Relaxed structures: Pm-3n Nb3Te(110) on Im-3m K(110)

1 cell of Nb3Te(110) on 2 of K(110), with [001] along [001]; the film is strained by +1.0% and +1.0% in the plane and −0.5% along its normal. The learned potential PET-MAD placed the film on the substrate, for up to three pairs of terminations. DFT then relaxed up to 6 Å on each side of the interface, with the rest of the substrate held and the rest of the film rigid, and the same atoms of each slab alone.

The interface (8 K, 24 Nb and 8 Te atoms), relaxed in r2SCAN+rVV10:
40
Lattice="3.0623 4.3307 0 -6.1246 4.3307 0 0 0 40.32" pbc="T T F"
K -3.061 2.164 6.652
K -4.592 6.495 6.652
K 0 0 10.396
K -1.531 4.331 10.396
K 0.109 6.316 14.089
K -4.518 6.37 14.169
K -1.537 4.072 17.727
K -2.677 8.229 17.733
Nb 1.129 2.334 20.041
Nb 0.785 5.619 20.041
Nb -3.635 3.978 20.965
Nb -2.105 6.144 20.963
Nb -0.531 3.402 21.593
Nb 2.445 4.551 21.594
Te -4.414 6.149 22.73
Te 0.204 6.135 22.731
Nb -2.084 4.502 23.555
Nb -2.127 7.781 23.556
Nb -0.574 1.81 24.529
Nb 0.957 3.976 24.527
Nb -3.634 5.599 25.448
Nb -0.577 6.684 25.449
Te -1.342 3.975 26.368
Te -2.87 8.307 26.368
Nb 0.954 2.355 27.287
Nb 0.96 5.597 27.288
Nb -3.635 3.977 28.217
Nb -2.105 6.143 28.216
Nb -0.57 3.432 29.157
Nb 2.484 4.52 29.157
Te -4.404 6.144 30.043
Te 0.192 6.143 30.042
Nb -2.151 4.55 30.993
Nb -2.06 7.736 30.998
Nb -0.573 1.815 31.837
Nb 0.953 3.981 31.833
Nb -3.712 5.649 32.771
Nb -0.501 6.635 32.773
Te -1.343 3.976 33.729
Te -2.881 8.305 33.729

The strained slab of Pm-3n Nb3Te(110) alone (24 Nb and 8 Te atoms), relaxed in r2SCAN+rVV10:
32
Lattice="3.0623 4.3307 0 -6.1246 4.3307 0 0 0 26.88" pbc="T T F"
Nb 1.131 2.171 6.614
Nb 0.732 5.698 6.614
Nb -3.659 3.938 7.5
Nb -2.129 6.104 7.499
Nb -0.538 3.353 8.111
Nb 2.404 4.521 8.112
Te -4.434 6.108 9.286
Te 0.175 6.097 9.286
Nb -2.11 4.465 10.094
Nb -2.149 7.74 10.094
Nb -0.598 1.772 11.068
Nb 0.933 3.937 11.068
Nb -3.657 5.56 11.991
Nb -0.6 6.645 11.992
Te -1.365 3.936 12.911
Te -2.894 8.268 12.911
Nb 0.93 2.317 13.83
Nb 0.936 5.558 13.831
Nb -3.659 3.938 14.76
Nb -2.129 6.104 14.759
Nb -0.594 3.394 15.7
Nb 2.461 4.482 15.699
Te -4.428 6.106 16.586
Te 0.168 6.104 16.585
Nb -2.175 4.511 17.536
Nb -2.084 7.697 17.541
Nb -0.597 1.776 18.38
Nb 0.93 3.942 18.376
Nb -3.736 5.611 19.314
Nb -0.525 6.596 19.316
Te -1.367 3.938 20.272
Te -2.904 8.267 20.272

The interface (8 K, 24 Nb and 8 Te atoms), relaxed in r2SCAN+rVV10:
40
Lattice="3.0623 4.3307 0 -6.1246 4.3307 0 0 0 40.32" pbc="T T F"
K -3.061 2.164 6.597
K -4.592 6.495 6.597
K 0 0 10.341
K -1.531 4.331 10.341
K -4.577 6.494 13.974
K -3.044 2.164 14.124
K 0.01 0.021 17.615
K -1.533 4.371 17.939
Te -2.21 1.605 19.995
Te -3.742 5.937 19.993
Nb 0.073 3.24 21.079
Nb -6.001 4.287 21.104
Nb -2.967 3.766 21.969
Nb -1.436 5.931 21.969
Nb -1.4 1.034 22.811
Nb -4.533 6.497 22.808
Te -5.263 3.766 23.761
Te -0.666 3.763 23.752
Nb -2.969 2.143 24.665
Nb -2.962 5.386 24.663
Nb 0.096 1.601 25.596
Nb 1.627 3.766 25.597
Nb -4.495 3.222 26.524
Nb -1.438 4.307 26.525
Te -2.203 1.599 27.445
Te -3.732 5.93 27.445
Nb 0.098 3.22 28.364
Nb -6.032 4.31 28.363
Nb -2.967 3.766 29.281
Nb -1.435 5.931 29.283
Nb -1.448 1.068 30.244
Nb -4.486 6.462 30.245
Te -5.26 3.76 31.061
Te -0.675 3.769 31.059
Nb -3.024 2.181 32.19
Nb -2.908 5.346 32.195
Nb 0.093 1.602 32.828
Nb 1.627 3.765 32.834
Nb -4.627 3.303 33.748
Nb -1.307 4.219 33.748

The strained slab of Pm-3n Nb3Te(110) alone (24 Nb and 8 Te atoms), relaxed in r2SCAN+rVV10:
32
Lattice="3.0623 4.3307 0 -6.1246 4.3307 0 0 0 26.88" pbc="T T F"
Te -2.206 1.61 6.61
Te -3.718 5.926 6.611
Nb 0.024 3.28 7.564
Nb -5.948 4.255 7.564
Nb -2.961 3.768 8.496
Nb -1.43 5.933 8.496
Nb -1.378 1.025 9.335
Nb -4.544 6.511 9.336
Te -5.255 3.766 10.286
Te -0.668 3.77 10.287
Nb -2.96 2.143 11.192
Nb -2.963 5.392 11.192
Nb 0.101 1.602 12.12
Nb 1.633 3.768 12.121
Nb -4.49 3.224 13.049
Nb -1.433 4.309 13.049
Te -2.198 1.6 13.969
Te -3.726 5.932 13.969
Nb 0.104 3.222 14.888
Nb -6.027 4.311 14.887
Nb -2.962 3.768 15.805
Nb -1.43 5.933 15.808
Nb -1.443 1.07 16.769
Nb -4.48 6.463 16.769
Te -5.255 3.762 17.585
Te -0.669 3.771 17.583
Nb -3.019 2.183 18.714
Nb -2.903 5.348 18.719
Nb 0.099 1.604 19.352
Nb 1.633 3.767 19.359
Nb -4.621 3.304 20.272
Nb -1.302 4.221 20.272

The interface (8 K, 24 Nb and 8 Te atoms), relaxed in r2SCAN+rVV10:
40
Lattice="3.0623 4.3307 0 -6.1246 4.3307 0 0 0 43.2" pbc="T T F"
K -3.061 2.164 7.521
K -4.592 6.495 7.521
K 0 0 11.265
K -1.531 4.331 11.265
K 0.248 6.304 14.721
K -4.305 6.282 15.269
K -1.125 4.005 18.211
K -2.179 8.004 19.605
Te 0.43 2.913 20.943
Nb 1.306 5.541 21.931
Nb -1.932 4.583 21.988
Nb -4.951 5.11 22.908
Nb -3.435 7.254 22.908
Nb -0.335 6.702 23.561
Nb -0.407 3.505 23.692
Te -2.658 5.096 24.667
Te 1.909 5.116 24.667
Nb 1.154 2.401 25.539
Nb -1.891 7.802 25.509
Nb -1.897 2.937 26.483
Nb -0.368 5.099 26.483
Nb 2.703 4.554 27.409
Nb -3.427 5.639 27.409
Te 0.404 2.932 28.329
Te -1.13 7.261 28.329
Nb -1.89 4.553 29.249
Nb 1.166 5.642 29.247
Nb -4.955 5.098 30.177
Nb -3.423 7.264 30.178
Nb -0.352 3.467 31.135
Nb -0.361 6.72 31.115
Te -2.669 5.104 31.983
Te 1.935 5.098 31.972
Nb -1.945 7.838 32.972
Nb 1.21 2.363 33.083
Nb -1.89 2.93 33.761
Nb -0.353 5.098 33.765
Nb 2.65 4.597 34.644
Nb -3.247 5.511 34.727
Te -1.13 7.26 35.718

The strained slab of Pm-3n Nb3Te(110) alone (24 Nb and 8 Te atoms), relaxed in r2SCAN+rVV10:
32
Lattice="3.0623 4.3307 0 -6.1246 4.3307 0 0 0 28" pbc="T T F"
Te 0.371 2.953 6.631
Nb 1.362 5.5 7.618
Nb -1.978 4.608 7.661
Nb -4.972 5.118 8.563
Nb -3.443 7.267 8.558
Nb -0.334 6.704 9.224
Nb -0.43 3.522 9.374
Te -2.668 5.103 10.328
Te 1.906 5.116 10.345
Nb 1.154 2.401 11.216
Nb -1.899 7.806 11.175
Nb -1.903 2.943 12.156
Nb -0.378 5.101 12.154
Nb 2.697 4.559 13.077
Nb -3.433 5.644 13.078
Te 0.398 2.936 13.997
Te -1.136 7.266 13.998
Nb -1.897 4.557 14.917
Nb 1.16 5.646 14.916
Nb -4.961 5.102 15.845
Nb -3.43 7.268 15.846
Nb -0.359 3.471 16.803
Nb -0.367 6.724 16.783
Te 1.929 5.102 17.64
Te -2.675 5.108 17.651
Nb -1.951 7.842 18.64
Nb 1.204 2.368 18.751
Nb -1.896 2.934 19.429
Nb -0.359 5.102 19.434
Nb 2.643 4.601 20.313
Nb -3.253 5.515 20.396
Te -1.137 7.264 21.386
